Relaxed structures: Fm-3m SrTe(100) on Ibam Ba2ZnAs2(010)

2 cells of SrTe(100) on 1 of Ba2ZnAs2(010), with [010] along [001]; the film is strained by +3.0% and −2.0% in the plane and +0.1% along its normal. The learned potential PET-MAD placed the film on the substrate, for up to three pairs of terminations. DFT then relaxed up to 6 Å on each side of the interface, with the rest of the substrate held and the rest of the film rigid, and the same atoms of each slab alone.

The interface (16 As, 16 Ba, 12 Sr, 12 Te and 8 Zn atoms), relaxed in r2SCAN+rVV10:
64
Lattice="6.543 0 0 0 6.8807 0 0 0 57.6" pbc="T T F"
Ba 3.272 1.462 6.96
Ba 6.541 5.43 6.958
As 0 2.061 7.409
As 3.267 4.833 7.409
Zn 1.639 3.448 8.855
Zn 4.907 3.45 8.856
As 3.272 2.05 10.24
As 0 4.838 10.242
Ba 0 1.338 10.697
Ba 3.27 5.554 10.699
Ba 3.272 2.097 13.643
Ba 0 4.784 13.643
As 0 1.385 14.067
As 3.272 5.495 14.067
Zn 1.636 0 15.512
Zn 4.907 0 15.512
As 3.272 1.385 16.958
As 0 5.495 16.958
Ba 0 2.097 17.381
Ba 3.272 4.784 17.381
Ba 3.272 1.343 20.362
Ba 0 5.537 20.362
As 0 2.055 20.785
As 3.272 4.826 20.785
Zn 1.636 3.44 22.231
Zn 4.907 3.44 22.231
As 3.272 2.055 23.676
As 0 4.826 23.676
Ba 0 1.343 24.099
Ba 3.272 5.537 24.099
Ba 3.273 2.089 27.082
Ba 0.001 4.795 27.083
As 0.001 1.357 27.47
As 3.273 5.529 27.469
Zn 1.637 0.003 28.948
Zn 4.909 0.003 28.949
As 3.272 1.399 30.409
As 0.001 5.487 30.408
Ba 0.001 2.083 30.71
Ba 3.272 4.803 30.71
Sr 3.272 1.589 33.896
Sr 0.001 5.305 33.894
Te 0.001 1.823 34.063
Te 3.272 5.073 34.062
Te 3.271 1.702 37.281
Sr 0 1.75 37.342
Sr 3.271 5.145 37.341
Te 0 5.194 37.28
Te -0.001 1.728 40.64
Sr 3.271 1.728 40.64
Sr -0.001 5.168 40.64
Te 3.271 5.168 40.64
Sr -0.001 1.728 43.983
Te 3.271 1.728 43.983
Te -0.001 5.168 43.983
Sr 3.271 5.168 43.983
Te 0.004 1.731 47.286
Sr 3.276 1.733 47.33
Sr 0.004 5.174 47.33
Te 3.275 5.172 47.286
Sr 0.003 1.731 50.538
Sr 3.274 5.172 50.538
Te 3.274 1.733 50.667
Te 0.002 5.173 50.667

The strained slab of Fm-3m SrTe(100) alone (12 Sr and 12 Te atoms), relaxed in r2SCAN+rVV10:
24
Lattice="6.543 0 0 0 6.8807 0 0 0 30.24" pbc="T T F"
Te 6.542 1.732 6.765
Te 3.271 5.172 6.765
Sr 3.271 1.729 6.894
Sr 0 5.169 6.894
Te 3.27 1.73 10.145
Sr 6.542 1.728 10.102
Sr 3.271 5.168 10.102
Te 6.542 5.17 10.145
Sr 3.269 1.726 13.447
Te 6.54 1.726 13.447
Te 3.269 5.167 13.447
Sr 6.54 5.167 13.447
Te 3.269 1.726 16.791
Sr 6.54 1.726 16.791
Sr 3.269 5.167 16.791
Te 6.54 5.167 16.791
Te 0.002 1.73 20.094
Sr 3.273 1.732 20.137
Sr 0.002 5.172 20.137
Te 3.273 5.17 20.094
Sr 0 1.73 23.346
Sr 3.272 5.17 23.346
Te 3.271 1.731 23.475
Te 0 5.172 23.475
